Relaxed point defects in AgSrAsO4 (Cmcm)

Each is one defect in a periodic cell, named by the atoms that it adds and removes. Nearby atoms may have rearranged, and its site needn't be the most stable one. Unless it was free, the lattice is the bulk crystal's, which may come from another functional.

One O vacancy (Ag12As12O47Sr12, charge +1, atomic moments summing to 0.8 μB), loosely relaxed in r2SCAN:
83
Lattice="0 9.6769 0 -9.1502 4.8384 0 0 0 14.411" pbc="T T T"
Sr -3.095 4.865 0.008
Sr -6.055 9.702 0.007
O -2.994 2.444 0.48
O -6.152 7.282 0.481
O -9.147 12.01 0.527
Ag -9.147 7.927 1.375
O -1.354 5.082 1.807
O -7.532 5.262 1.815
Ag -3.112 7.911 1.754
O -7.8 9.915 1.809
O -1.62 10.1 1.817
Ag -6.032 12.747 1.756
O -4.786 5.28 1.855
As -0.001 6.127 1.857
As -6.167 6.291 1.856
O -4.367 10.123 1.853
As -2.983 11.131 1.856
O -2.898 2.42 3.248
O -6.252 7.257 3.249
O -9.148 11.864 3.293
Sr -3.065 4.885 3.624
Sr -6.085 9.72 3.624
Sr -9.148 14.266 3.554
O -3.069 7.353 3.973
O -6.078 12.189 3.977
As -9.148 8.181 5.339
As -6.102 3.463 5.383
O -1.345 4.448 5.386
O -7.483 4.478 5.37
O -4.752 4.507 5.419
As -3.042 8.304 5.379
O -7.797 9.28 5.39
O -4.392 9.348 5.417
O -1.661 9.317 5.37
Ag -3.014 1.833 5.47
Ag -6.15 6.671 5.472
Ag -0.006 6.517 5.57
O -3.019 7.301 6.745
O -6.128 12.14 6.749
O -0.001 2.507 6.858
Sr -3.046 4.865 7.21
Sr -6.101 9.704 7.21
Sr -9.147 14.506 7.202
O -3.061 2.44 7.674
O -6.082 7.281 7.673
O -9.147 12.095 7.693
Ag -0.002 3.03 8.91
O -4.748 5.22 9.005
O -1.358 5.209 9.024
O -7.482 5.267 8.998
As -6.096 6.27 9.034
Ag -3.031 7.896 8.98
O -7.795 10.04 9.022
O -4.397 10.056 9.004
O -1.662 10.104 8.999
As -3.049 11.106 9.035
Ag -6.108 12.737 8.983
As 0.001 6.247 9.058
O -3.056 2.379 10.435
O -6.091 7.218 10.436
O -9.145 12.06 10.441
Sr -3.071 4.833 10.807
Sr -9.147 4.866 10.816
Sr -6.077 9.669 10.806
O -0.001 2.555 11.023
O -3.054 7.284 11.203
O -6.09 12.121 11.204
As -9.148 8.251 12.481
As -6.098 3.421 12.585
O -7.468 4.438 12.595
O -1.362 4.431 12.619
O -4.743 4.459 12.613
As -3.049 8.26 12.585
O -7.781 9.266 12.618
O -4.405 9.298 12.613
O -1.679 9.278 12.595
Ag -3.009 1.8 12.668
Ag -6.147 6.635 12.668
Ag 0.001 6.601 12.664
O 0.001 2.245 13.71
O -3.044 7.285 13.976
O -6.102 12.123 13.977
Sr 0 9.574 14.396

One Ag vacancy (Ag11As12O48Sr12, charge -1), relaxed in r2SCAN:
83
Lattice="0 9.6769 0 -9.1502 4.8384 0 0 0 14.411" pbc="T T T"
Sr -2.989 4.785 0.011
Sr -9.149 4.889 0.03
Sr -6.158 9.625 0.012
O -3.082 2.357 0.421
O -6.069 7.194 0.42
O -9.147 12.123 0.421
O -7.419 5.166 1.798
O -4.698 5.192 1.798
O -1.401 5.331 1.799
As -6.071 6.213 1.8
As 0.001 6.288 1.8
Ag -3.026 7.836 1.797
O -4.449 10.031 1.8
O -1.727 10.008 1.797
O -7.751 10.164 1.799
As -3.076 11.053 1.801
Ag -6.129 12.667 1.795
O -3.078 2.355 3.182
O -6.068 7.194 3.181
O -9.147 12.123 3.18
Sr 0 0.05 3.566
Sr -2.99 4.784 3.585
Sr -6.159 9.624 3.587
O -3.048 7.228 4.045
O -6.1 12.069 4.043
O -0.002 2.347 4.231
Ag -3.052 1.777 5.399
As -6.092 3.403 5.398
O -7.454 4.439 5.395
O -4.721 4.428 5.384
O -1.359 4.479 5.45
Ag -6.103 6.615 5.396
As -3.058 8.238 5.4
O -7.789 9.314 5.449
O -4.428 9.264 5.385
O -1.698 9.278 5.396
Ag -9.149 11.507 5.385
As 0 3.437 5.49
O -3.066 7.279 6.797
O -6.081 12.118 6.793
O 0 2.544 6.934
Sr 0 0.074 7.173
Sr -3.059 4.843 7.206
Sr -6.089 9.679 7.207
O -3.047 2.392 7.625
O -6.102 7.228 7.622
O -9.149 12.151 7.618
O -7.461 5.208 9.005
O -4.739 5.224 9.005
O -1.38 5.326 9.003
As -6.107 6.25 9.006
As 0 6.338 9.004
Ag -9.149 7.948 9.005
Ag -3.028 7.877 9.002
O -1.686 10.049 9.005
O -4.41 10.061 9.005
O -7.771 10.165 9.003
As -3.042 11.088 9.007
Ag -6.117 12.712 9
O -3.047 2.39 10.39
O -6.102 7.23 10.388
O 0.001 7.309 10.393
Sr -3.058 4.843 10.802
Sr -9.149 4.91 10.835
Sr -6.092 9.682 10.803
O -0.001 2.543 11.077
O -3.066 7.28 11.21
O -6.083 12.121 11.21
As -0.001 3.438 12.519
Ag -3.048 1.778 12.618
As -6.092 3.404 12.607
O -7.453 4.441 12.613
O -4.721 4.429 12.623
O -1.358 4.482 12.558
Ag -6.1 6.616 12.617
Ag -0.001 6.669 12.628
As -3.058 8.24 12.607
O -7.787 9.313 12.561
O -4.429 9.265 12.623
O -1.697 9.279 12.613
O -0.007 2.348 13.777
O -3.048 7.229 13.961
O -6.1 12.068 13.96

One Sr vacancy (Ag12As12O48Sr11, charge -2), relaxed in r2SCAN:
83
Lattice="0 9.6769 0 -9.1502 4.8384 0 0 0 14.411" pbc="T T T"
O -3.003 2.493 0.58
O -6.144 7.333 0.572
O -0.003 7.277 0.635
Ag -2.683 7.944 1.543
Ag 0 2.841 1.592
Ag -6.441 12.783 1.554
O -1.36 5.126 1.839
O -4.604 5.391 1.804
O -7.791 9.965 1.839
O -4.546 10.227 1.809
As -0.001 6.161 1.898
As -6.028 6.317 1.923
As -3.12 11.151 1.929
O -7.316 5.225 1.977
O -1.831 10.061 1.982
O -3.137 2.441 3.325
O -6.009 7.285 3.319
O 0.001 7.038 3.356
Sr -9.146 14.384 3.428
Sr -3.058 4.891 3.612
Sr -6.094 9.732 3.613
O -9.147 7.239 3.943
O -2.998 7.36 3.924
O -6.147 12.202 3.921
As -6.123 3.443 5.334
As -9.148 8.214 5.322
As -3.021 8.284 5.332
O -1.365 4.405 5.39
O -7.484 4.477 5.393
O -4.752 4.467 5.416
O -7.781 9.243 5.393
O -4.394 9.305 5.413
O -1.662 9.321 5.389
Ag -2.985 1.822 5.502
Ag -6.163 6.656 5.493
Ag -0.002 6.599 5.552
O 0 2.396 6.71
O -3.02 7.257 6.691
O -6.121 12.087 6.688
Sr 0 0.001 7.205
Sr -3.055 4.845 7.202
Sr -6.092 9.676 7.203
O -3.021 2.435 7.72
O -6.128 7.266 7.717
O -9.146 12.12 7.694
Ag -9.146 7.918 8.854
Ag -2.983 7.869 8.908
Ag -6.161 12.698 8.91
O -7.485 5.197 9.018
O -4.753 5.215 8.991
O -1.365 5.274 9.011
O -1.661 10.049 9.02
O -7.782 10.113 9.015
O -4.394 10.058 8.988
As -6.127 6.235 9.073
As -9.149 11.142 9.083
As -3.023 11.081 9.076
O -3.004 2.323 10.487
O -6.15 7.155 10.484
O 0 7.279 10.461
Sr -3.054 4.794 10.791
Sr -6.088 9.627 10.792
Sr -9.149 4.97 10.982
O -0.001 2.64 11.051
O -3.136 7.241 11.081
O -6.012 12.075 11.087
O -7.314 4.455 12.431
O -1.828 9.293 12.435
As -6.024 3.366 12.482
As -3.12 8.204 12.48
As -9.146 8.359 12.507
O -4.599 4.292 12.597
O -1.351 4.564 12.561
O -4.542 9.133 12.599
O -7.783 9.389 12.566
Ag 0 6.837 12.818
Ag -2.689 1.739 12.858
Ag -6.456 6.576 12.857
O -0.007 2.409 13.774
O -3.01 7.184 13.828
O -6.137 12.027 13.835
Sr -3.027 4.838 14.406
Sr -6.117 9.68 14.409

One Sr vacancy (Ag12As12O48Sr11, charge -1, atomic moments summing to 1 μB), relaxed in r2SCAN:
83
Lattice="0 9.6769 0 -9.1502 4.8384 0 0 0 14.411" pbc="T T T"
O -3.024 2.461 0.512
O -0.022 7.163 0.522
O -6.133 7.29 0.506
Ag -2.713 7.942 1.611
Ag -6.367 12.766 1.642
Ag -0.011 2.828 1.653
O -1.351 5.064 1.83
O -4.63 5.346 1.8
O -7.787 9.918 1.819
O -4.519 10.195 1.807
As -9.149 10.951 1.846
O -7.346 5.212 1.919
As -6.044 6.294 1.877
O -1.798 10.067 1.923
As -3.106 11.143 1.885
O -3.111 2.443 3.274
O -6.038 7.271 3.266
O -9.148 11.886 3.266
Sr -9.146 14.385 3.432
Sr -3.069 4.89 3.613
Sr -6.082 9.712 3.612
O -9.147 7.261 3.918
O -3.004 7.368 3.912
O -6.138 12.195 3.921
As -6.123 3.442 5.338
As -9.148 8.225 5.315
As -3.018 8.285 5.332
O -1.362 4.419 5.377
O -7.49 4.467 5.378
O -4.756 4.468 5.415
O -7.783 9.255 5.38
O -4.39 9.305 5.412
O -1.655 9.314 5.377
Ag -2.998 1.819 5.478
Ag 0 6.596 5.522
Ag -6.155 6.651 5.473
O -0.001 2.397 6.692
O -3.015 7.252 6.684
O -6.127 12.089 6.692
Sr 0.001 0.002 7.205
Sr -3.052 4.844 7.205
Sr -6.094 9.677 7.205
O -3.019 2.434 7.721
O -6.13 7.268 7.719
O -9.147 12.122 7.716
Ag 0 3.086 8.886
Ag -2.995 7.871 8.926
Ag -6.15 12.705 8.938
O -7.492 5.208 9.029
O -4.758 5.215 8.993
O -1.363 5.264 9.027
O -7.784 10.103 9.03
O -4.392 10.056 8.992
O -1.656 10.053 9.03
As -6.128 6.236 9.073
As 0.001 6.295 9.094
As -3.022 11.08 9.075
O -3.009 2.322 10.493
O -6.143 7.157 10.491
O -9.148 12.099 10.491
Sr -3.067 4.801 10.792
Sr -6.079 9.638 10.792
Sr -9.149 4.974 10.973
O 0.001 2.632 11.14
O -3.115 7.246 11.127
O -6.04 12.08 11.144
As -6.04 3.382 12.531
O -7.343 4.465 12.489
As -3.103 8.219 12.518
O -1.794 9.294 12.483
As -0.001 3.568 12.558
O -4.624 4.325 12.606
O -1.353 4.615 12.577
O -4.513 9.172 12.599
O -7.788 9.44 12.585
Ag -2.753 1.743 12.783
Ag -6.405 6.588 12.773
Ag -9.139 11.691 12.753
O -0.009 2.518 13.883
O -3.023 7.221 13.887
O -6.133 12.065 13.904
Sr -3.042 4.844 14.409
Sr -6.092 9.676 14.408

One As vacancy (Ag12As11O48Sr12, charge -5), loosely relaxed in r2SCAN:
83
Lattice="0 9.6769 0 -9.1502 4.8384 0 0 0 14.411" pbc="T T T"
Sr -0.004 0.008 0.034
O -9.136 12.223 0.066
O -3.064 2.318 0.402
O -6.023 7.157 0.4
Ag -0.023 4.604 1.8
O -1.991 4.916 1.799
O -4.859 5.089 1.801
O -7.562 5.313 1.805
As -6.125 6.205 1.805
Ag -1.52 7.161 1.785
O -7.192 9.681 1.805
O -4.34 9.985 1.801
O -1.627 10.076 1.804
As -3.021 11.037 1.804
Ag -7.658 11.944 1.788
O -3.069 2.314 3.209
O -6.018 7.153 3.212
O -9.143 12.234 3.501
Sr -0.005 0.014 3.578
Sr -3.229 4.765 3.617
Sr -5.946 9.607 3.626
O -9.126 7.149 4.251
O -3.132 7.168 4.285
O -5.983 12.018 4.27
Ag -3.041 1.805 5.385
Ag -6.12 6.643 5.383
Ag -0.002 6.758 5.442
As -6.118 3.415 5.53
As -0.001 3.412 5.487
O -1.396 4.39 5.487
O -7.42 4.523 5.49
As -3.027 8.254 5.537
O -7.768 9.248 5.501
O -1.732 9.37 5.497
O -4.758 4.446 5.618
O -4.396 9.274 5.606
O -0.003 2.486 6.929
O -2.954 7.345 6.976
O -6.199 12.175 6.964
Sr -9.148 4.883 7.179
Sr -3.014 4.913 7.194
Sr -6.132 9.745 7.197
O -3.086 2.454 7.635
O -6.071 7.287 7.631
O 0 7.268 7.623
Ag 0 3.061 8.981
O -7.464 5.295 9.011
O -4.727 5.27 9.004
O -1.355 5.259 9.006
As -6.086 6.306 9.008
Ag -3.072 7.946 9.028
O -7.79 10.101 9.01
O -4.421 10.106 9.004
O -1.684 10.14 9.011
As -9.149 11.132 8.998
As -3.065 11.147 9.01
Ag -6.073 12.783 9.016
O -3.094 2.443 10.392
O -6.065 7.283 10.388
O -0.006 7.299 10.352
Sr -3.014 4.9 10.812
Sr -6.126 9.738 10.816
Sr -9.148 4.913 10.853
O -0.004 2.522 11.043
O -2.953 7.326 11.073
O -6.207 12.165 11.066
O -4.757 4.447 12.39
O -4.4 9.268 12.416
As -6.116 3.416 12.491
As 0.001 3.421 12.503
O -1.397 4.394 12.527
O -7.416 4.527 12.532
Ag -0.002 6.775 12.527
As -3.028 8.253 12.501
O -7.765 9.253 12.512
O -1.735 9.373 12.526
Ag -3.043 1.803 12.642
Ag -6.122 6.645 12.642
O -9.124 7.123 13.708
O -3.131 7.189 13.772
O -5.972 12.033 13.762
Sr -3.232 4.767 14.392
Sr -5.952 9.612 14.391

One As vacancy (Ag12As11O48Sr12, charge -4, atomic moments summing to 0.9 μB), loosely relaxed in r2SCAN:
83
Lattice="0 9.6769 0 -9.1502 4.8384 0 0 0 14.411" pbc="T T T"
O -0.005 7.351 0.129
O -2.924 2.28 0.444
O -6.17 7.098 0.431
O -4.826 5.048 1.78
Ag -0.051 4.979 1.809
O -7.524 5.093 1.82
O -2.001 5.403 1.813
As -6.14 6.1 1.804
Ag -1.732 7.535 1.78
O -1.652 9.894 1.814
O -4.356 9.955 1.786
O -7.225 10.084 1.814
As -3.004 10.955 1.81
Ag -7.499 12.278 1.777
O -2.961 2.247 3.202
O -6.12 7.081 3.191
O -0.021 7.381 3.385
Sr 0 0.037 3.645
Sr -3.175 4.71 3.604
Sr -5.995 9.55 3.613
O -9.111 7.216 4.145
O -3.18 7.113 4.33
O -5.969 11.978 4.27
Ag -3.045 1.783 5.422
Ag -6.1 6.613 5.399
Ag -0.013 6.751 5.357
As -9.144 8.245 5.443
As -6.096 3.389 5.526
O -1.396 4.378 5.465
O -7.416 4.479 5.484
O -7.771 9.257 5.486
O -1.734 9.329 5.489
O -4.742 4.434 5.565
As -3.051 8.236 5.554
O -4.407 9.279 5.568
O -9.147 7.263 6.845
O -2.986 7.367 7.013
O -6.154 12.17 6.969
Sr -3.016 4.921 7.188
Sr -6.131 9.733 7.204
Sr -9.145 14.505 7.207
O -6.093 7.275 7.633
O -9.144 12.053 7.58
O -3.053 2.459 7.655
Ag 0.001 3.053 8.894
O -7.467 5.276 9.024
O -4.733 5.256 8.991
O -1.359 5.254 9.006
As -6.091 6.291 9.009
O -7.789 10.093 9.016
O -4.409 10.095 8.991
O -1.673 10.118 9.02
As -9.149 11.122 8.989
As -3.051 11.131 9.017
Ag -6.088 12.762 9.042
Ag -3.051 7.929 9.089
O -0.004 7.308 10.334
O -3.084 2.411 10.41
O -6.061 7.264 10.393
Sr -3.03 4.863 10.788
Sr -6.109 9.719 10.797
Sr -9.148 4.923 10.873
O 0.001 2.549 10.979
O -2.983 7.283 11.139
O -6.16 12.145 11.105
As -9.146 8.257 12.45
As -6.086 3.394 12.53
O -4.731 4.439 12.457
O -1.396 4.388 12.517
Ag -0.007 6.794 12.548
As -3.057 8.233 12.548
O -7.769 9.26 12.5
O -4.417 9.269 12.464
O -7.4 4.489 12.558
Ag -6.101 6.619 12.636
O -1.748 9.336 12.561
Ag -3.055 1.779 12.652
O -9.116 7.108 13.647
O -3.192 7.196 13.845
O -5.94 12.013 13.809
Sr -3.138 4.738 14.393
Sr -9.142 4.851 14.404
Sr -6.03 9.563 14.394

One interstitial O atom (Ag12As12O49Sr12, charge -2), loosely relaxed in r2SCAN:
85
Lattice="0 9.6769 0 -9.1502 4.8384 0 0 0 14.411" pbc="T T T"
O -3.007 2.456 0.424
O -6.068 7.262 0.426
O -9.094 12.051 0.418
Ag -0.09 3.031 1.777
O -4.754 5.24 1.798
O -1.37 5.239 1.802
O -7.496 5.303 1.804
As -6.103 6.282 1.807
Ag -3.005 7.934 1.795
O -7.794 9.998 1.8
O -4.403 10.119 1.8
O -1.668 10.125 1.807
As -9.126 11.074 1.8
As -3.041 11.154 1.806
Ag -6.087 12.725 1.808
O -3.017 2.454 3.19
O -6.059 7.248 3.199
O -9.092 12.06 3.175
Sr -3.083 4.914 3.61
Sr -6.094 9.695 3.635
Sr -0.004 9.667 3.615
O -2.973 7.384 3.927
O -6.02 12.115 3.891
O -0.001 2.453 4.012
O -7.465 4.284 5.339
O -1.347 4.588 5.29
As -6.061 3.302 5.352
As -0.052 3.475 5.37
O -4.734 4.387 5.402
Ag -6.197 6.569 5.352
As -2.99 8.312 5.353
O -7.777 9.256 5.423
O -4.357 9.339 5.359
O -1.622 9.33 5.437
Ag -3.031 1.841 5.462
Ag -9.036 11.513 5.46
O -6.047 11.859 6.601
O -0.273 2.533 6.748
O -3.065 7.253 6.651
Sr -3.045 4.918 7.222
Sr -8.896 4.994 7.258
Sr -6.03 9.36 7.287
O -6.824 6.767 7.452
O -2.957 2.539 7.634
O -9.13 12.176 7.631
Ag -0.006 3.133 8.983
O -7.251 4.829 9.016
O -4.687 5.254 9.002
O -1.34 5.335 9.006
As -6.105 6.275 9.012
O -5.194 7.837 9.001
Ag -2.954 8.047 9
O -7.774 10.111 9.008
O -1.732 10.121 9.014
O -4.557 10.481 9.01
As -9.106 11.188 9.006
As -3.043 11.24 9.015
Ag -5.968 12.634 9.014
O -2.966 2.535 10.398
O -9.132 12.182 10.378
O -6.801 6.77 10.58
Sr -6.03 9.351 10.728
Sr -3.049 4.92 10.787
Sr -8.896 5.003 10.771
O -0.268 2.556 11.223
O -3.067 7.26 11.352
O -6.053 11.854 11.425
Ag -9.031 11.512 12.544
Ag -3.041 1.841 12.567
As -0.055 3.474 12.617
O -4.733 4.387 12.612
O -7.781 9.258 12.586
O -1.621 9.328 12.582
As -6.061 3.304 12.668
O -7.464 4.287 12.685
O -1.352 4.585 12.714
Ag -6.192 6.568 12.686
As -2.991 8.312 12.655
O -4.357 9.34 12.654
O -0.004 2.433 13.961
O -2.979 7.379 14.078
O -6.013 12.125 14.134
Sr -3.079 4.911 14.402
Sr -6.097 9.704 14.371
Sr -0.007 9.658 14.407

One interstitial O atom (Ag12As12O49Sr12, charge -1, atomic moments summing to 0.9 μB), loosely relaxed in r2SCAN:
85
Lattice="0 9.6769 0 -9.1502 4.8384 0 0 0 14.411" pbc="T T T"
O -3.004 2.456 0.431
O -6.065 7.241 0.426
O -9.088 12.051 0.417
Ag -0.076 3.033 1.778
O -4.755 5.213 1.798
O -1.374 5.247 1.801
O -7.492 5.269 1.802
As -6.104 6.256 1.805
Ag -3.021 7.932 1.798
O -7.793 9.997 1.8
O -4.401 10.116 1.801
O -1.674 10.108 1.808
As -9.125 11.073 1.798
As -3.036 11.148 1.809
Ag -6.076 12.7 1.804
O -3.014 2.45 3.191
O -6.06 7.227 3.194
O -9.088 12.061 3.173
Sr -3.079 4.905 3.605
Sr -6.091 9.676 3.621
Sr -0.011 9.662 3.617
O -9.143 7.282 4.023
O -2.984 7.374 3.983
O -6.018 12.095 3.958
O -1.333 4.583 5.294
Ag -6.227 6.559 5.35
Ag -3.018 1.854 5.445
As -6.06 3.328 5.388
As -0.04 3.469 5.376
O -7.464 4.309 5.355
O -4.728 4.404 5.429
As -3.003 8.334 5.386
O -7.762 9.247 5.43
O -4.369 9.362 5.38
Ag -9.043 11.518 5.443
O -1.626 9.34 5.46
O -3.09 7.323 6.731
O -6.061 11.945 6.706
O -0.241 2.534 6.766
Sr -2.998 4.944 7.198
Sr -8.916 4.975 7.253
Sr -6.058 9.369 7.272
O -6.83 6.701 7.492
O -2.945 2.554 7.631
O -9.134 12.171 7.627
Ag -0.029 3.125 8.984
O -7.161 4.689 9.012
O -4.64 5.244 9.004
O -1.331 5.326 9.005
As -6.075 6.22 9.011
O -5.205 7.834 9.004
Ag -3.055 8.099 9.006
O -7.758 10.129 9.006
O -1.791 10.09 9.013
O -4.618 10.582 9.008
As -9.107 11.186 9.004
As -3.045 11.271 9.015
Ag -5.942 12.567 9.012
O -2.956 2.545 10.406
O -9.135 12.178 10.376
O -6.81 6.697 10.54
Sr -6.059 9.363 10.742
Sr -2.999 4.941 10.811
Sr -8.912 4.985 10.772
O -0.234 2.556 11.208
O -3.089 7.322 11.28
O -6.068 11.943 11.315
Ag -3.024 1.855 12.593
As -6.06 3.331 12.629
As -0.039 3.468 12.613
O -4.727 4.407 12.583
As -3.001 8.333 12.625
O -7.763 9.249 12.581
O -1.625 9.34 12.556
O -4.369 9.362 12.632
Ag -9.038 11.517 12.556
O -7.463 4.311 12.669
O -1.333 4.58 12.712
Ag -6.221 6.56 12.686
O -9.143 7.262 13.952
O -2.987 7.373 14.028
O -6.009 12.101 14.061
Sr -3.077 4.907 14.404
Sr -6.091 9.683 14.389
Sr -0.015 9.652 14.405

One interstitial Ag atom (Ag13As12O48Sr12, charge +1), relaxed in r2SCAN:
85
Lattice="0 9.6769 0 -9.1502 4.8384 0 0 0 14.411" pbc="T T T"
Sr -6.104 9.69 0.043
Sr -9.123 14.438 0.057
O -6.176 7.24 0.303
O -9.074 11.993 0.369
O -3.001 2.452 0.559
Ag -9.11 7.842 1.592
O -1.352 5.158 1.731
O -4.706 5.332 1.745
As -6.084 6.343 1.735
Ag -6.063 12.837 1.689
O -7.46 5.335 1.837
O -4.371 10 1.802
O -1.658 10.045 1.833
As -9.148 11.038 1.765
O -7.793 10.004 1.858
As -3.031 11.057 1.877
Ag -3.142 7.857 2.103
O -0.108 7.217 3.119
O -5.99 7.395 3.063
O -3.1 2.277 3.31
Sr -3.033 4.729 3.504
Sr -9.138 14.481 3.608
Sr -6.063 9.812 3.651
O -6.25 12.281 3.732
O -9.11 7.253 3.888
O -3.085 7.073 4.357
As -6.124 3.399 5.204
Ag -6.103 6.63 5.203
O -1.317 4.409 5.298
As -9.124 8.187 5.291
Ag -9.098 11.405 5.279
O -4.678 4.287 5.388
O -7.408 4.499 5.418
O -7.74 9.178 5.397
O -1.671 9.25 5.423
O -4.398 9.317 5.439
Ag -2.905 1.789 5.55
As -3.062 8.268 5.564
O -6.211 11.815 6.348
O -0.065 2.33 6.653
Sr -2.898 5.071 7.036
O -3.103 7.496 7.075
Sr -6.117 9.53 7.238
Sr -9.139 14.435 7.21
O -6.172 7.087 7.499
O -0.041 7.135 7.501
O -2.918 2.535 7.795
Ag -5.212 3.117 8.012
Ag -0.048 3.057 8.779
O -4.73 5.128 8.875
As -6.081 6.198 8.923
As -0.046 6.255 8.945
O -1.391 5.212 8.992
O -1.7 9.985 8.976
O -7.787 10.134 9.048
O -4.453 10.214 9
O -7.509 5.244 9.069
As -2.993 11.09 9.092
Ag -3 7.872 9.312
Ag -7.03 12.917 9.882
O -5.907 7.185 10.28
O -0.112 7.355 10.26
O -2.852 2.25 10.557
Sr -3.073 4.727 10.753
Sr -6.099 9.575 10.824
Sr -0.18 0.257 10.932
O -8.949 7.5 11.006
O -3.023 7.125 11.437
O -5.929 11.919 11.444
O -1.36 4.447 12.523
Ag -6.027 6.621 12.536
Ag -0.102 6.658 12.526
As -9.11 8.308 12.493
O -7.494 4.294 12.559
O -4.759 4.481 12.594
O -4.429 9.217 12.64
As -6.056 3.381 12.7
O -1.704 9.244 12.694
O -7.786 9.368 12.66
Ag -3.076 1.736 12.815
As -3.061 8.203 12.758
O -0.031 2.306 13.725
O -5.98 12.132 14.098
O -3.051 7.324 14.194
Sr -3.019 4.867 14.358

One interstitial Sr atom (Ag12As12O48Sr13, charge +2), loosely relaxed in r2SCAN:
85
Lattice="0 9.6769 0 -9.1502 4.8384 0 0 0 14.411" pbc="T T T"
Sr -3.066 4.824 0.039
Sr -6.086 9.667 0.019
Sr -0.031 9.669 0.047
O -3.101 2.383 0.43
O -0.01 7.249 0.427
O -6.142 7.253 0.432
O -7.466 5.201 1.803
O -1.363 5.23 1.799
O -4.747 5.252 1.802
As -6.125 6.261 1.803
Ag -9.141 7.889 1.796
Ag -3.068 7.864 1.808
O -4.425 10.013 1.801
O -1.727 10.031 1.8
O -7.776 10.078 1.8
As -9.149 11.093 1.799
As -3.081 11.07 1.804
Ag -6.116 12.727 1.79
O -3.099 2.375 3.182
O -6.139 7.252 3.175
O -0.013 7.251 3.168
Sr -3.063 4.819 3.561
Sr -6.087 9.669 3.582
Sr -0.033 9.671 3.555
O -0.081 2.419 4.006
O -3.072 7.24 4.118
O -6.09 12.109 4.061
O -7.471 4.501 5.347
Ag -0.059 6.618 5.324
O -7.849 9.29 5.321
Ag -3.095 1.782 5.37
As -0.061 3.424 5.36
As -6.095 3.49 5.376
O -4.753 4.542 5.366
O -1.416 4.46 5.399
Ag -6.144 6.691 5.376
O -1.724 9.316 5.414
As -3.058 8.252 5.464
O -4.467 9.217 5.537
O -0.043 2.467 6.764
O -6.077 12.261 6.813
O -2.947 7.353 6.923
Sr -9.113 4.92 7.056
Sr -6.295 9.865 7.068
Sr -3.088 4.825 7.15
O -3.108 2.435 7.61
O -8.94 11.845 7.624
O -6.193 7.273 7.662
Ag -0.177 2.896 9.003
O -7.615 5.159 9.006
O -1.393 5.175 9.004
O -4.816 5.37 9.008
As -6.317 6.226 9.009
Sr -4.099 7.898 9.019
Ag -1.435 8.031 8.992
O -7.777 9.701 9.007
O -4.574 10.21 9.007
O -1.77 10.153 9.006
As -9.036 10.823 9.006
As -3.155 11.185 9.011
Ag -6.072 12.737 8.995
O -3.108 2.427 10.416
O -6.197 7.272 10.357
O -8.945 11.849 10.384
Sr -3.085 4.817 10.86
Sr -6.298 9.877 10.947
Sr -9.12 4.916 10.954
O -2.939 7.345 11.103
O -0.049 2.466 11.243
O -6.079 12.275 11.182
O -4.469 9.214 12.471
As -0.063 3.42 12.648
As -6.096 3.494 12.624
O -4.754 4.546 12.643
O -1.416 4.46 12.615
Ag -6.149 6.693 12.643
As -3.058 8.251 12.557
O -1.726 9.318 12.605
Ag -3.091 1.782 12.656
O -7.473 4.502 12.662
Ag -0.062 6.617 12.682
O -7.851 9.286 12.689
O -3.075 7.248 13.908
O -6.088 12.104 13.933
O -0.082 2.414 14.001

One interstitial Sr atom (Ag12As12O48Sr13, charge +1, atomic moments summing to 0.6 μB), loosely relaxed in r2SCAN:
85
Lattice="0 9.6769 0 -9.1502 4.8384 0 0 0 14.411" pbc="T T T"
Sr -3.059 4.849 0.037
Sr -6.088 9.673 0.019
Sr -0.038 9.676 0.039
O -3.105 2.405 0.43
O -6.158 7.256 0.433
O -0.02 7.256 0.425
O -7.474 5.202 1.803
O -1.361 5.238 1.798
O -4.754 5.258 1.799
As -6.135 6.264 1.803
As -0.001 6.266 1.798
Ag -9.144 7.889 1.799
Ag -3.081 7.876 1.812
O -4.427 10.042 1.801
O -7.775 10.099 1.803
O -1.728 10.056 1.799
As -3.081 11.095 1.804
Ag -6.106 12.729 1.788
O -3.102 2.398 3.182
O -6.152 7.255 3.173
O -0.025 7.261 3.167
Sr -3.058 4.846 3.559
Sr -6.085 9.675 3.584
Sr -0.043 9.679 3.561
O -0.096 2.429 3.964
O -6.091 12.123 4.03
O -3.095 7.281 4.062
As -0.063 3.414 5.336
O -7.463 4.506 5.33
O -4.748 4.557 5.336
Ag -0.006 6.623 5.321
O -7.837 9.263 5.294
Ag -3.113 1.792 5.377
As -6.085 3.496 5.356
O -1.414 4.456 5.38
Ag -6.125 6.704 5.394
As -3.084 8.26 5.437
O -1.738 9.312 5.405
O -4.484 9.242 5.517
O -0.038 2.434 6.717
O -6.034 12.267 6.787
O -3.005 7.316 6.858
Sr -9.109 4.906 7.054
Sr -6.332 9.875 7.092
Sr -3.083 4.819 7.153
O -3.123 2.434 7.6
O -8.832 11.751 7.566
O -6.166 7.301 7.658
Ag -1.356 7.998 8.948
Ag -0.243 2.877 9.011
O -1.392 5.089 9.004
O -7.612 5.198 9.009
O -4.812 5.384 9.01
As -6.306 6.262 9.011
Sr -4.041 7.913 9.029
O -7.811 9.629 9.015
O -1.766 10.146 9.003
O -4.584 10.215 9.007
As -9.05 10.796 9.008
As -3.152 11.185 9.008
Ag -6.102 12.757 8.993
O -3.121 2.424 10.423
O -6.168 7.302 10.363
O -8.856 11.766 10.44
Sr -3.081 4.81 10.857
Sr -9.135 4.87 10.944
Sr -6.33 9.885 10.931
O -3 7.302 11.179
O -6.041 12.28 11.204
O -0.04 2.411 11.299
O -4.486 9.236 12.499
Ag -3.111 1.789 12.649
As -6.09 3.5 12.64
O -1.414 4.445 12.628
Ag -6.135 6.703 12.626
As -3.085 8.255 12.593
O -1.743 9.311 12.624
As -0.064 3.401 12.673
O -7.47 4.506 12.67
O -4.752 4.559 12.67
Ag -0.012 6.614 12.684
O -7.84 9.253 12.716
O -0.099 2.423 14.05
O -3.1 7.287 13.975
O -6.092 12.118 13.959
